Relaxed structures: CdGaSbSe

Films of CdGaSbSe with (11-20) faces were cut to different thicknesses. Each has the bulk's composition, and bare surfaces. Indices refer to the conventional cell of the ordered crystal (R3m). The in-plane lattice was held at the bulk's, and all atoms relaxed.

The (11-20) surface of CdGaSbSe (R3m), 6.5 Å film, relaxed in HSE06:
12
Lattice="7.544 0.0029 0 -2.4957 7.0847 0 0 0 17.3055" pbc="T T F"
Sb 1.512 4.425 6.205
Se 6.067 0.882 6.387
Cd -1.005 3.46 6.876
Ga 1.489 6.927 6.942
Cd 7.311 0.086 8.653
Sb 2.403 1.093 8.653
Ga 2.416 3.797 8.653
Se 4.829 4.49 8.653
Cd -1.005 3.46 10.429
Ga 1.489 6.927 10.363
Se 6.067 0.882 10.919
Sb 1.512 4.425 11.101

The (11-20) surface of CdGaSbSe (R3m), 6.5 Å film, relaxed in PBEsol:
12
Lattice="7.4814 0 0 -2.4777 7.0336 0 0 0 17.3055" pbc="T T F"
Sb 1.511 4.383 6.208
Se 6.015 0.869 6.392
Cd -0.966 3.412 6.936
Ga 1.457 6.869 6.972
Cd 7.214 0.102 8.653
Sb 2.35 1.102 8.653
Ga 2.396 3.795 8.653
Se 4.799 4.476 8.653
Ga 1.457 6.869 10.333
Cd -0.966 3.412 10.369
Se 6.015 0.869 10.914
Sb 1.511 4.383 11.097

The (11-20) surface of CdGaSbSe (R3m), 6.5 Å film, relaxed in r2SCAN:
12
Lattice="7.5383 0.006 0 -2.4909 7.0711 0 0 0 17.3055" pbc="T T F"
Sb 1.517 4.414 6.206
Se 6.054 0.885 6.386
Cd -0.989 3.452 6.903
Ga 1.49 6.912 6.945
Cd 7.297 0.102 8.653
Sb 2.399 1.088 8.653
Ga 2.416 3.789 8.653
Se 4.819 4.492 8.653
Cd -0.989 3.452 10.403
Ga 1.49 6.912 10.36
Se 6.054 0.885 10.919
Sb 1.517 4.414 11.099

The (11-20) surface of CdGaSbSe (R3m), 10.8 Å film, relaxed in HSE06:
20
Lattice="7.544 0.0029 0 -2.4957 7.0847 0 0 0 21.6109" pbc="T T F"
Sb 1.537 4.406 6.17
Se 6.119 0.855 6.369
Cd -0.934 3.411 6.94
Ga 1.57 6.879 6.989
Ga 2.509 3.692 8.543
Cd 7.407 0.052 8.571
Sb 2.49 1.027 8.66
Se 4.87 4.459 8.65
Ga 3.749 0.08 10.805
Se 6.089 0.896 10.805
Cd 6.216 3.601 10.805
Sb 1.333 4.509 10.805
Cd 7.407 0.052 13.04
Sb 2.49 1.027 12.951
Se 4.87 4.459 12.961
Ga 2.509 3.692 13.068
Ga 1.57 6.879 14.622
Cd -0.934 3.411 14.67
Se 6.119 0.855 15.242
Sb 1.537 4.406 15.441

The (11-20) surface of CdGaSbSe (R3m), 10.8 Å film, relaxed in PBEsol:
20
Lattice="7.4814 0 0 -2.4777 7.0336 0 0 0 21.6109" pbc="T T F"
Sb 1.531 4.364 6.186
Se 6.076 0.841 6.396
Cd -0.895 3.362 7.021
Ga 1.547 6.818 7.03
Cd 7.326 0.059 8.595
Ga 2.489 3.678 8.556
Sb 2.447 1.027 8.675
Se 4.84 4.437 8.67
Ga 3.703 0.079 10.805
Se 6.035 0.896 10.805
Cd 6.161 3.574 10.805
Sb 1.314 4.473 10.805
Sb 2.447 1.027 12.936
Se 4.84 4.437 12.941
Cd 7.326 0.059 13.016
Ga 2.489 3.678 13.055
Cd -0.895 3.362 14.59
Ga 1.547 6.818 14.58
Se 6.076 0.841 15.215
Sb 1.531 4.364 15.425

The (11-20) surface of CdGaSbSe (R3m), 10.8 Å film, relaxed in r2SCAN:
20
Lattice="7.5383 0.006 0 -2.4909 7.0711 0 0 0 21.6109" pbc="T T F"
Sb 1.542 4.396 6.176
Se 6.11 0.856 6.375
Cd -0.916 3.402 6.974
Ga 1.575 6.864 6.994
Ga 2.509 3.686 8.548
Cd 7.399 0.063 8.579
Sb 2.487 1.024 8.658
Se 4.862 4.456 8.658
Ga 3.739 0.08 10.805
Se 6.076 0.899 10.805
Cd 6.215 3.601 10.805
Sb 1.331 4.5 10.805
Cd 7.399 0.063 13.032
Sb 2.487 1.024 12.953
Se 4.862 4.456 12.953
Ga 2.509 3.686 13.063
Cd -0.916 3.402 14.637
Ga 1.575 6.864 14.617
Se 6.11 0.856 15.236
Sb 1.542 4.396 15.435

The (11-20) surface of CdGaSbSe (R3m), 15.1 Å film, relaxed in HSE06:
28
Lattice="7.544 0.0029 0 -2.4957 7.0847 0 0 0 25.9164" pbc="T T F"
Sb 1.555 4.391 6.146
Se 6.14 0.841 6.35
Cd -0.913 3.397 6.936
Ga 1.596 6.861 6.98
Cd 7.445 0.029 8.535
Ga 2.535 3.669 8.511
Sb 2.522 1.007 8.66
Se 4.893 4.438 8.652
Ga 3.786 0.066 10.81
Se 6.12 0.886 10.767
Cd 6.241 3.582 10.823
Sb 1.345 4.501 10.758
Cd 7.45 0.058 12.958
Sb 2.553 0.976 12.958
Ga 2.553 3.625 12.958
Se 4.882 4.448 12.958
Ga 3.786 0.066 15.106
Se 6.12 0.886 15.15
Cd 6.241 3.582 15.093
Sb 1.345 4.501 15.158
Sb 2.522 1.007 17.256
Se 4.893 4.438 17.264
Cd 7.445 0.029 17.382
Ga 2.535 3.669 17.406
Ga 1.596 6.861 18.937
Cd -0.913 3.397 18.98
Se 6.14 0.841 19.566
Sb 1.555 4.391 19.77

The (11-20) surface of CdGaSbSe (R3m), 15.1 Å film, relaxed in PBEsol:
28
Lattice="7.4814 0 0 -2.4777 7.0336 0 0 0 25.9164" pbc="T T F"
Sb 1.547 4.349 6.177
Se 6.099 0.831 6.399
Cd -0.877 3.354 7.033
Ga 1.576 6.798 7.039
Ga 2.515 3.651 8.537
Cd 7.365 0.034 8.579
Sb 2.481 1.004 8.692
Se 4.86 4.416 8.694
Ga 3.746 0.063 10.822
Se 6.071 0.883 10.787
Cd 6.188 3.552 10.841
Sb 1.327 4.464 10.771
Cd 7.381 0.056 12.958
Sb 2.518 0.967 12.958
Ga 2.531 3.6 12.958
Se 4.852 4.421 12.958
Ga 3.746 0.063 15.094
Se 6.071 0.883 15.129
Cd 6.188 3.552 15.075
Sb 1.327 4.464 15.146
Sb 2.481 1.004 17.225
Se 4.86 4.416 17.222
Cd 7.365 0.034 17.338
Ga 2.515 3.651 17.379
Cd -0.877 3.354 18.883
Ga 1.576 6.798 18.878
Se 6.099 0.831 19.518
Sb 1.547 4.349 19.74

The (11-20) surface of CdGaSbSe (R3m), 15.1 Å film, relaxed in r2SCAN:
28
Lattice="7.5383 0.006 0 -2.4909 7.0711 0 0 0 25.9164" pbc="T T F"
Sb 1.561 4.381 6.156
Se 6.132 0.843 6.361
Cd -0.894 3.388 6.974
Ga 1.602 6.845 6.989
Cd 7.436 0.039 8.547
Ga 2.537 3.663 8.52
Sb 2.519 1.004 8.661
Se 4.886 4.436 8.666
Ga 3.778 0.066 10.812
Se 6.107 0.887 10.772
Cd 6.242 3.58 10.829
Sb 1.345 4.492 10.762
Cd 7.444 0.064 12.958
Sb 2.548 0.975 12.958
Ga 2.551 3.62 12.958
Se 4.875 4.444 12.958
Ga 3.778 0.066 15.105
Se 6.107 0.887 15.144
Cd 6.242 3.58 15.087
Sb 1.345 4.492 15.154
Sb 2.519 1.004 17.255
Se 4.886 4.436 17.251
Cd 7.436 0.039 17.369
Ga 2.537 3.663 17.397
Cd -0.894 3.388 18.943
Ga 1.602 6.845 18.927
Se 6.132 0.843 19.556
Sb 1.561 4.381 19.76

The (11-20) surface of CdGaSbSe (R3m), 19.4 Å film, relaxed in HSE06:
36
Lattice="7.544 0.0029 0 -2.4957 7.0847 0 0 0 30.2218" pbc="T T F"
Sb 1.567 4.383 6.128
Se 6.153 0.833 6.334
Cd -0.9 3.388 6.925
Ga 1.61 6.851 6.967
Cd 7.46 0.019 8.516
Ga 2.55 3.658 8.49
Sb 2.537 0.997 8.649
Se 4.906 4.429 8.642
Se 6.134 0.878 10.747
Sb 1.356 4.491 10.735
Ga 3.801 0.056 10.802
Cd 6.251 3.574 10.819
Cd 7.475 0.042 12.924
Ga 2.565 3.611 12.928
Sb 2.574 0.964 12.956
Se 4.893 4.435 12.957
Ga 3.81 0.062 15.111
Se 6.138 0.884 15.111
Cd 6.251 3.573 15.111
Sb 1.344 4.502 15.111
Cd 7.475 0.042 17.298
Sb 2.574 0.964 17.266
Ga 2.565 3.611 17.294
Se 4.893 4.435 17.265
Ga 3.801 0.056 19.42
Cd 6.251 3.574 19.403
Se 6.134 0.878 19.474
Sb 1.356 4.491 19.487
Sb 2.537 0.997 21.573
Se 4.906 4.429 21.58
Cd 7.46 0.019 21.706
Ga 2.55 3.658 21.731
Cd -0.9 3.388 23.297
Ga 1.61 6.851 23.255
Se 6.153 0.833 23.887
Sb 1.567 4.383 24.094

The (11-20) surface of CdGaSbSe (R3m), 19.4 Å film, relaxed in PBEsol:
36
Lattice="7.4814 0 0 -2.4777 7.0336 0 0 0 30.2218" pbc="T T F"
Sb 1.557 4.34 6.172
Se 6.112 0.821 6.399
Cd -0.863 3.343 7.039
Ga 1.589 6.788 7.04
Ga 2.529 3.64 8.53
Cd 7.381 0.024 8.577
Sb 2.498 0.994 8.697
Se 4.874 4.406 8.701
Ga 3.762 0.054 10.83
Se 6.086 0.876 10.785
Sb 1.337 4.454 10.76
Cd 6.197 3.545 10.856
Cd 7.407 0.04 12.942
Ga 2.542 3.585 12.941
Sb 2.54 0.955 12.972
Se 4.862 4.408 12.977
Ga 3.776 0.06 15.111
Se 6.094 0.881 15.111
Cd 6.198 3.543 15.111
Sb 1.326 4.467 15.111
Sb 2.54 0.955 17.25
Se 4.862 4.408 17.245
Cd 7.407 0.04 17.28
Ga 2.542 3.585 17.281
Ga 3.762 0.054 19.392
Se 6.086 0.876 19.437
Cd 6.197 3.545 19.366
Sb 1.337 4.454 19.462
Sb 2.498 0.994 21.525
Se 4.874 4.406 21.521
Cd 7.381 0.024 21.645
Ga 2.529 3.64 21.692
Cd -0.863 3.343 23.183
Ga 1.589 6.788 23.182
Se 6.112 0.821 23.823
Sb 1.557 4.34 24.05

The (11-20) surface of CdGaSbSe (R3m), 19.4 Å film, relaxed in r2SCAN:
36
Lattice="7.5383 0.006 0 -2.4909 7.0711 0 0 0 30.2218" pbc="T T F"
Sb 1.573 4.372 6.142
Se 6.145 0.834 6.349
Cd -0.88 3.379 6.967
Ga 1.615 6.835 6.98
Cd 7.452 0.028 8.533
Ga 2.552 3.652 8.503
Sb 2.534 0.994 8.655
Se 4.9 4.426 8.661
Sb 1.356 4.482 10.743
Ga 3.793 0.056 10.807
Se 6.122 0.879 10.758
Cd 6.252 3.572 10.831
Cd 7.471 0.048 12.929
Ga 2.564 3.606 12.932
Sb 2.57 0.963 12.959
Se 4.887 4.43 12.963
Ga 3.805 0.063 15.111
Se 6.128 0.885 15.111
Cd 6.252 3.57 15.111
Sb 1.344 4.495 15.111
Cd 7.471 0.048 17.293
Sb 2.57 0.963 17.263
Ga 2.564 3.606 17.29
Se 4.887 4.43 17.258
Ga 3.793 0.056 19.415
Cd 6.252 3.572 19.391
Se 6.122 0.879 19.464
Sb 1.356 4.482 19.479
Sb 2.534 0.994 21.567
Se 4.9 4.426 21.561
Cd 7.452 0.028 21.689
Ga 2.552 3.652 21.718
Ga 1.615 6.835 23.242
Cd -0.88 3.379 23.255
Se 6.145 0.834 23.873
Sb 1.573 4.372 24.08
